Relaxed structures from a DFT study of the aqueous cleavage of the Si-O bond of Si(CH3)3-OSi(OH)3 (a cluster model of a silylated oxide or low-k film) by water (helped by H2PO4⁻); 3 further explicit waters

They can include metastable forms and fragments. Learned potentials proposed many of the starting structures.

The reactants' complex (3 C, 22 H, 12 O, 1 P and 2 Si atoms, charge -1, singlet), relaxed in B3LYP-D4 in a continuum of water:
40
pbc="F F F"
C 2.695 -1.281 0.078
Si 1.462 -0.955 1.437
C -0.012 -2.083 1.305
C 2.266 -1.071 3.114
O 0.884 0.623 1.273
Si 1.416 2.023 0.605
O 1.36 1.92 -1.016
O 0.554 3.262 1.219
O 2.994 2.3 0.963
O -1.901 0.751 1.732
O -2.286 2.154 -1.709
P -1.98 0.687 -1.837
O -2.776 0.133 -3.095
O -2.634 -0.145 -0.64
O -0.508 0.334 -1.948
O -2.27 -2.399 -3.646
O -2.079 3.3 0.675
O 0.183 -2.198 -2.515
H 3.068 -2.317 0.149
H 3.56 -0.604 0.152
H 2.237 -1.152 -0.915
H 0.312 -3.135 1.373
H -0.529 -1.944 0.344
H -0.736 -1.896 2.115
H 2.657 -2.088 3.289
H 3.107 -0.364 3.194
H 1.545 -0.84 3.915
H 0.648 1.328 -1.403
H -0.418 3.327 1.024
H 3.219 2.549 1.871
H -0.923 0.695 1.685
H -2.091 1.7 1.566
H -2.596 -0.83 -3.331
H -2.343 0.153 0.278
H -1.352 -2.461 -3.272
H -2.174 -2.567 -4.596
H -2.617 4.102 0.743
H -2.204 2.939 -0.249
H -0.021 -1.263 -2.243
H 0.282 -2.685 -1.683

The products' complex (3 C, 22 H, 12 O, 1 P and 2 Si atoms, charge -1, singlet), relaxed in B3LYP-D4 in a continuum of water:
40
pbc="F F F"
C -3.195 1.454 0.104
Si -2.307 0.223 1.188
C -2.83 0.351 2.97
C -2.532 -1.511 0.539
O 0.744 -2.85 -0.382
Si 0.921 -2.286 -1.908
O 0.022 -0.974 -2.255
O 2.514 -2.012 -2.152
O 0.311 -3.437 -2.912
O 0.61 2.71 2.333
O 2.087 3.018 0.147
P 2.091 1.731 -0.796
O 0.664 1.25 -0.987
O 2.916 0.613 -0.007
O 2.866 2.086 -2.028
O -0.667 0.607 1.185
O 1.432 -1.015 1.51
O 3.276 0.025 -3.725
H -2.82 1.407 -0.932
H -3.055 2.483 0.473
H -4.278 1.243 0.081
H -2.676 1.372 3.356
H -3.898 0.101 3.082
H -2.252 -0.346 3.6
H -1.977 -2.24 1.152
H -2.17 -1.593 -0.498
H -3.598 -1.793 0.553
H 0.271 -0.118 -1.806
H 2.781 -1.287 -2.78
H 0.692 -4.326 -2.869
H 3.118 0.814 -3.14
H 1.141 2.398 3.081
H -0.233 0.848 0.314
H 1.55 2.915 0.991
H 1.029 -2.259 0.357
H 0.072 1.928 2.051
H 0.598 -0.48 1.58
H 2.383 0.021 0.596
H 1.714 -1.219 2.414
H 2.684 0.149 -4.482
